Relaxed structures from a DFT study of SiCl3 adsorbed on Si-terminated C49-TiSi2(021) (axes a < c < b)

They can include metastable forms and reference structures, such as a clean host or a free molecule. Learned potentials proposed many of the starting structures, and made any amorphous part.

A slab (Cl3Si61Ti30), relaxed in rev-vdW-DF2 with the first 50 atoms held:
94
Lattice="11.7086 0 0 -1.6479 11.592 0 0 0 25" pbc="T T F"
Si 1.822 2.099 6
Si 10.859 4.418 6
Si 8.188 6.736 6
Si 5.517 9.055 6
Si 2.845 11.373 6
Si 8.806 2.053 6.371
Si 6.135 4.371 6.371
Si 3.464 6.689 6.371
Si 0.793 9.008 6.371
Si 9.83 11.326 6.371
Ti 7.108 0.096 7.026
Ti 4.437 2.414 7.026
Ti 1.766 4.732 7.026
Ti -0.906 7.051 7.026
Ti 8.132 9.369 7.026
Ti 11.299 2.226 7.299
Ti 8.627 4.544 7.299
Ti 5.956 6.863 7.299
Ti 3.285 9.181 7.299
Ti 0.614 11.499 7.299
Si 9.6 0.269 7.954
Si 6.929 2.587 7.954
Si 4.258 4.906 7.954
Si 1.586 7.224 7.954
Si -1.085 9.543 7.954
Si 4.876 0.222 8.325
Si 2.205 2.541 8.325
Si -0.466 4.859 8.325
Si 8.571 7.177 8.325
Si 5.9 9.496 8.325
Si 0.732 0.844 9.162
Si 9.77 3.162 9.162
Si 7.098 5.481 9.162
Si 4.427 7.799 9.162
Si 1.756 10.117 9.162
Si 7.717 0.797 9.533
Si 5.045 3.115 9.533
Si 2.374 5.434 9.533
Si -0.297 7.752 9.533
Si 8.74 10.07 9.533
Ti 3.347 1.158 10.188
Ti 0.676 3.477 10.188
Ti 9.713 5.795 10.188
Ti 7.042 8.114 10.188
Ti 4.371 10.432 10.188
Ti 10.209 0.97 10.46
Ti 7.538 3.289 10.46
Ti 4.866 5.607 10.46
Ti 2.195 7.926 10.46
Ti -0.476 10.244 10.46
Si 5.843 1.337 11.131
Si 3.173 3.654 11.131
Si 0.506 5.975 11.132
Si 6.868 10.616 11.132
Si 9.542 8.296 11.158
Si 1.149 1.321 11.512
Si 10.184 3.634 11.506
Si 7.481 5.922 11.482
Si 4.835 8.276 11.506
Si 2.169 10.597 11.512
Si 8.712 1.933 12.32
Si 6.028 4.247 12.326
Si 3.359 6.579 12.32
Si 0.701 8.899 12.318
Si 9.736 11.22 12.318
Si 3.925 1.825 12.802
Si 1.263 4.137 12.799
Si 4.942 11.106 12.799
Si 10.319 6.449 12.858
Si 7.604 8.805 12.858
Ti 11.249 2.175 13.328
Ti 8.577 4.458 13.306
Ti 5.878 6.801 13.306
Ti 3.242 9.124 13.328
Ti 0.568 11.447 13.34
Ti 6.459 2.048 13.612
Ti 3.79 4.364 13.612
Ti 1.116 6.682 13.619
Ti 10.179 9.031 13.615
Ti 7.481 11.319 13.619
Si 8.379 6.957 14.234
Si 4.789 0.135 14.364
Si 2.131 2.442 14.364
Si -0.516 4.721 14.367
Si 5.771 9.427 14.367
Si 8.884 2.149 14.636
Si 6.228 4.478 14.639
Si 3.549 6.779 14.636
Si 0.904 9.102 14.628
Si 9.907 11.45 14.628
Si 8.602 7.212 16.549
Cl 9.917 8.73 17.083
Cl 9.291 5.485 17.448
Cl 6.794 7.649 17.448

A slab (Cl3Si61Ti30), relaxed in rev-vdW-DF2 with the first 50 atoms held:
94
Lattice="11.7086 0 0 -1.6479 11.592 0 0 0 25" pbc="T T F"
Si 1.822 2.099 6
Si 10.859 4.418 6
Si 8.188 6.736 6
Si 5.517 9.055 6
Si 2.845 11.373 6
Si 8.806 2.053 6.371
Si 6.135 4.371 6.371
Si 3.464 6.689 6.371
Si 0.793 9.008 6.371
Si 9.83 11.326 6.371
Ti 7.108 0.096 7.026
Ti 4.437 2.414 7.026
Ti 1.766 4.732 7.026
Ti -0.906 7.051 7.026
Ti 8.132 9.369 7.026
Ti 11.299 2.226 7.299
Ti 8.627 4.544 7.299
Ti 5.956 6.863 7.299
Ti 3.285 9.181 7.299
Ti 0.614 11.499 7.299
Si 9.6 0.269 7.954
Si 6.929 2.587 7.954
Si 4.258 4.906 7.954
Si 1.586 7.224 7.954
Si -1.085 9.543 7.954
Si 4.876 0.222 8.325
Si 2.205 2.541 8.325
Si -0.466 4.859 8.325
Si 8.571 7.177 8.325
Si 5.9 9.496 8.325
Si 0.732 0.844 9.162
Si 9.77 3.162 9.162
Si 7.098 5.481 9.162
Si 4.427 7.799 9.162
Si 1.756 10.117 9.162
Si 7.717 0.797 9.533
Si 5.045 3.115 9.533
Si 2.374 5.434 9.533
Si -0.297 7.752 9.533
Si 8.74 10.07 9.533
Ti 3.347 1.158 10.188
Ti 0.676 3.477 10.188
Ti 9.713 5.795 10.188
Ti 7.042 8.114 10.188
Ti 4.371 10.432 10.188
Ti 10.209 0.97 10.46
Ti 7.538 3.289 10.46
Ti 4.866 5.607 10.46
Ti 2.195 7.926 10.46
Ti -0.476 10.244 10.46
Si 5.844 1.342 11.132
Si 3.171 3.655 11.131
Si 0.501 5.973 11.131
Si 9.543 8.294 11.132
Si 6.87 10.614 11.158
Si 1.146 1.323 11.512
Si 10.186 3.639 11.512
Si 7.513 5.952 11.506
Si 4.81 8.24 11.482
Si 2.164 10.594 11.506
Si 8.712 1.946 12.318
Si 6.041 4.252 12.32
Si 3.357 6.566 12.326
Si 0.688 8.897 12.32
Si 9.738 11.218 12.318
Si 3.918 1.832 12.799
Si 1.254 4.143 12.802
Si 10.3 6.456 12.799
Si 7.647 8.768 12.858
Si 4.933 11.123 12.858
Ti 11.253 2.174 13.34
Ti 8.577 4.494 13.328
Ti 5.906 6.777 13.306
Ti 3.207 9.119 13.306
Ti 0.57 11.443 13.328
Ti 6.458 2.046 13.619
Ti 3.787 4.366 13.612
Ti 1.119 6.682 13.612
Ti 10.153 9 13.619
Ti 7.508 11.349 13.616
Si 5.707 9.274 14.235
Si 4.747 0.153 14.367
Si 2.118 2.454 14.364
Si -0.54 4.761 14.364
Si 8.521 7.039 14.367
Si 8.884 2.176 14.628
Si 6.212 4.468 14.636
Si 3.557 6.796 14.639
Si 0.877 9.098 14.636
Si 9.941 11.42 14.628
Si 5.927 9.526 16.551
Cl 7.241 11.045 17.082
Cl 4.119 9.961 17.45
Cl 6.617 7.8 17.45

A slab (Cl3Si61Ti30), relaxed in rev-vdW-DF2 with the first 50 atoms held:
94
Lattice="11.7086 0 0 -1.6479 11.592 0 0 0 25" pbc="T T F"
Si 1.822 2.099 6
Si 10.859 4.418 6
Si 8.188 6.736 6
Si 5.517 9.055 6
Si 2.845 11.373 6
Si 8.806 2.053 6.371
Si 6.135 4.371 6.371
Si 3.464 6.689 6.371
Si 0.793 9.008 6.371
Si 9.83 11.326 6.371
Ti 7.108 0.096 7.026
Ti 4.437 2.414 7.026
Ti 1.766 4.732 7.026
Ti -0.906 7.051 7.026
Ti 8.132 9.369 7.026
Ti 11.299 2.226 7.299
Ti 8.627 4.544 7.299
Ti 5.956 6.863 7.299
Ti 3.285 9.181 7.299
Ti 0.614 11.499 7.299
Si 9.6 0.269 7.954
Si 6.929 2.587 7.954
Si 4.258 4.906 7.954
Si 1.586 7.224 7.954
Si -1.085 9.543 7.954
Si 4.876 0.222 8.325
Si 2.205 2.541 8.325
Si -0.466 4.859 8.325
Si 8.571 7.177 8.325
Si 5.9 9.496 8.325
Si 0.732 0.844 9.162
Si 9.77 3.162 9.162
Si 7.098 5.481 9.162
Si 4.427 7.799 9.162
Si 1.756 10.117 9.162
Si 7.717 0.797 9.533
Si 5.045 3.115 9.533
Si 2.374 5.434 9.533
Si -0.297 7.752 9.533
Si 8.74 10.07 9.533
Ti 3.347 1.158 10.188
Ti 0.676 3.477 10.188
Ti 9.713 5.795 10.188
Ti 7.042 8.114 10.188
Ti 4.371 10.432 10.188
Ti 10.209 0.97 10.46
Ti 7.538 3.289 10.46
Ti 4.866 5.607 10.46
Ti 2.195 7.926 10.46
Ti -0.476 10.244 10.46
Si 5.844 1.337 11.133
Si 3.173 3.656 11.133
Si 0.505 5.974 11.135
Si 9.539 8.292 11.148
Si 6.867 10.614 11.135
Si 1.152 1.325 11.512
Si 10.184 3.634 11.509
Si 7.486 5.927 11.486
Si 4.836 8.276 11.51
Si 2.174 10.6 11.512
Si 8.714 1.934 12.323
Si 6.031 4.25 12.321
Si 3.359 6.581 12.323
Si 0.708 8.904 12.316
Si 9.739 11.228 12.316
Si 3.929 1.829 12.805
Si 1.262 4.138 12.804
Si 4.942 11.105 12.803
Si 10.315 6.456 12.851
Si 7.612 8.802 12.851
Ti 11.253 2.17 13.332
Ti 8.581 4.468 13.314
Ti 5.887 6.806 13.315
Ti 3.236 9.128 13.332
Ti 0.574 11.454 13.333
Ti 6.463 2.052 13.616
Ti 3.793 4.37 13.616
Ti 1.114 6.683 13.619
Ti 10.18 9.031 13.573
Ti 7.483 11.317 13.619
Si 8.397 6.977 14.269
Si 4.791 0.138 14.364
Si 2.134 2.444 14.364
Si -0.533 4.723 14.359
Si 5.774 9.411 14.359
Si 8.888 2.148 14.64
Si 6.229 4.479 14.636
Si 3.547 6.784 14.64
Si 0.876 9.107 14.631
Si 9.916 11.423 14.631
Si 8.612 7.221 16.602
Cl 10.518 6.895 17.322
Cl 8.015 9.06 17.323
Cl 7.397 5.816 17.534

A slab (Cl3Si61Ti30), relaxed in rev-vdW-DF2 with the first 50 atoms held:
94
Lattice="11.7086 0 0 -1.6479 11.592 0 0 0 25" pbc="T T F"
Si 1.822 2.099 6
Si 10.859 4.418 6
Si 8.188 6.736 6
Si 5.517 9.055 6
Si 2.845 11.373 6
Si 8.806 2.053 6.371
Si 6.135 4.371 6.371
Si 3.464 6.689 6.371
Si 0.793 9.008 6.371
Si 9.83 11.326 6.371
Ti 7.108 0.096 7.026
Ti 4.437 2.414 7.026
Ti 1.766 4.732 7.026
Ti -0.906 7.051 7.026
Ti 8.132 9.369 7.026
Ti 11.299 2.226 7.299
Ti 8.627 4.544 7.299
Ti 5.956 6.863 7.299
Ti 3.285 9.181 7.299
Ti 0.614 11.499 7.299
Si 9.6 0.269 7.954
Si 6.929 2.587 7.954
Si 4.258 4.906 7.954
Si 1.586 7.224 7.954
Si -1.085 9.543 7.954
Si 4.876 0.222 8.325
Si 2.205 2.541 8.325
Si -0.466 4.859 8.325
Si 8.571 7.177 8.325
Si 5.9 9.496 8.325
Si 0.732 0.844 9.162
Si 9.77 3.162 9.162
Si 7.098 5.481 9.162
Si 4.427 7.799 9.162
Si 1.756 10.117 9.162
Si 7.717 0.797 9.533
Si 5.045 3.115 9.533
Si 2.374 5.434 9.533
Si -0.297 7.752 9.533
Si 8.74 10.07 9.533
Ti 3.347 1.158 10.188
Ti 0.676 3.477 10.188
Ti 9.713 5.795 10.188
Ti 7.042 8.114 10.188
Ti 4.371 10.432 10.188
Ti 10.209 0.97 10.46
Ti 7.538 3.289 10.46
Ti 4.866 5.607 10.46
Ti 2.195 7.926 10.46
Ti -0.476 10.244 10.46
Si 5.842 1.335 11.134
Si 3.171 3.653 11.134
Si 0.506 5.971 11.131
Si 9.536 8.289 11.136
Si 6.864 10.615 11.131
Si 1.141 1.316 11.514
Si 10.188 3.637 11.518
Si 7.511 5.955 11.516
Si 4.839 8.28 11.518
Si 2.166 10.589 11.514
Si 8.715 1.946 12.327
Si 6.041 4.262 12.325
Si 3.371 6.583 12.327
Si 0.695 8.891 12.322
Si 9.729 11.213 12.322
Si 3.926 1.825 12.803
Si 1.259 4.133 12.802
Si 10.318 6.452 12.81
Si 7.606 8.805 12.81
Si 4.938 11.102 12.802
Ti 11.254 2.154 13.349
Ti 8.585 4.489 13.347
Ti 5.908 6.813 13.347
Ti 3.22 9.127 13.349
Ti 0.563 11.441 13.333
Ti 6.458 2.046 13.613
Ti 3.788 4.363 13.613
Ti 1.128 6.678 13.617
Ti 10.142 8.988 13.638
Ti 7.476 11.33 13.618
Si 8.456 7.045 14.268
Si 4.793 0.132 14.364
Si 2.128 2.445 14.364
Si -0.534 4.748 14.358
Si 5.798 9.412 14.357
Si 8.882 2.145 14.646
Si 6.198 4.443 14.645
Si 3.545 6.777 14.646
Si 0.843 9.124 14.647
Si 9.939 11.393 14.646
Si 9.946 8.768 16.257
Cl 10.536 6.949 17.149
Cl 8.062 9.109 17.145
Cl -0.562 10.142 17.394

A slab (Cl3Si61Ti30), relaxed in rev-vdW-DF2 with the first 50 atoms held:
94
Lattice="11.7086 0 0 -1.6479 11.592 0 0 0 25" pbc="T T F"
Si 1.822 2.099 6
Si 10.859 4.418 6
Si 8.188 6.736 6
Si 5.517 9.055 6
Si 2.845 11.373 6
Si 8.806 2.053 6.371
Si 6.135 4.371 6.371
Si 3.464 6.689 6.371
Si 0.793 9.008 6.371
Si 9.83 11.326 6.371
Ti 7.108 0.096 7.026
Ti 4.437 2.414 7.026
Ti 1.766 4.732 7.026
Ti -0.906 7.051 7.026
Ti 8.132 9.369 7.026
Ti 11.299 2.226 7.299
Ti 8.627 4.544 7.299
Ti 5.956 6.863 7.299
Ti 3.285 9.181 7.299
Ti 0.614 11.499 7.299
Si 9.6 0.269 7.954
Si 6.929 2.587 7.954
Si 4.258 4.906 7.954
Si 1.586 7.224 7.954
Si -1.085 9.543 7.954
Si 4.876 0.222 8.325
Si 2.205 2.541 8.325
Si -0.466 4.859 8.325
Si 8.571 7.177 8.325
Si 5.9 9.496 8.325
Si 0.732 0.844 9.162
Si 9.77 3.162 9.162
Si 7.098 5.481 9.162
Si 4.427 7.799 9.162
Si 1.756 10.117 9.162
Si 7.717 0.797 9.533
Si 5.045 3.115 9.533
Si 2.374 5.434 9.533
Si -0.297 7.752 9.533
Si 8.74 10.07 9.533
Ti 3.347 1.158 10.188
Ti 0.676 3.477 10.188
Ti 9.713 5.795 10.188
Ti 7.042 8.114 10.188
Ti 4.371 10.432 10.188
Ti 10.209 0.97 10.46
Ti 7.538 3.289 10.46
Ti 4.866 5.607 10.46
Ti 2.195 7.926 10.46
Ti -0.476 10.244 10.46
Si 5.842 1.335 11.136
Si 3.183 3.649 11.13
Si 0.493 5.975 11.139
Si 9.541 8.285 11.139
Si 6.859 10.62 11.13
Si 1.146 1.327 11.517
Si 10.168 3.654 11.538
Si 7.529 5.944 11.537
Si 4.848 8.276 11.517
Si 2.17 10.595 11.515
Si 8.704 1.949 12.313
Si 6.047 4.255 12.313
Si 3.376 6.583 12.329
Si 0.697 8.897 12.322
Si 9.737 11.224 12.329
Si 3.92 1.818 12.819
Si 1.278 4.138 12.767
Si 10.292 6.462 12.846
Si 7.611 8.803 12.766
Si 4.943 11.092 12.819
Ti 11.25 2.178 13.34
Ti 5.915 6.807 13.34
Ti 3.231 9.122 13.332
Ti 0.563 11.438 13.332
Ti 8.584 4.494 13.498
Ti 6.455 2.043 13.606
Ti 3.806 4.362 13.615
Ti 1.125 6.679 13.618
Ti 10.148 9.009 13.618
Ti 7.478 11.337 13.616
Si -0.472 4.721 14.349
Si 8.434 7.152 14.346
Si 4.785 0.117 14.359
Si 2.106 2.457 14.358
Si 5.83 9.386 14.357
Si 3.55 6.778 14.647
Si 0.867 9.094 14.634
Si 9.906 11.424 14.647
Si 8.863 2.105 14.668
Si 6.178 4.433 14.671
Si 8.824 4.765 16.113
Cl 6.903 5.05 17.144
Cl 9.391 2.924 17.158
Cl 9.966 6.117 17.252
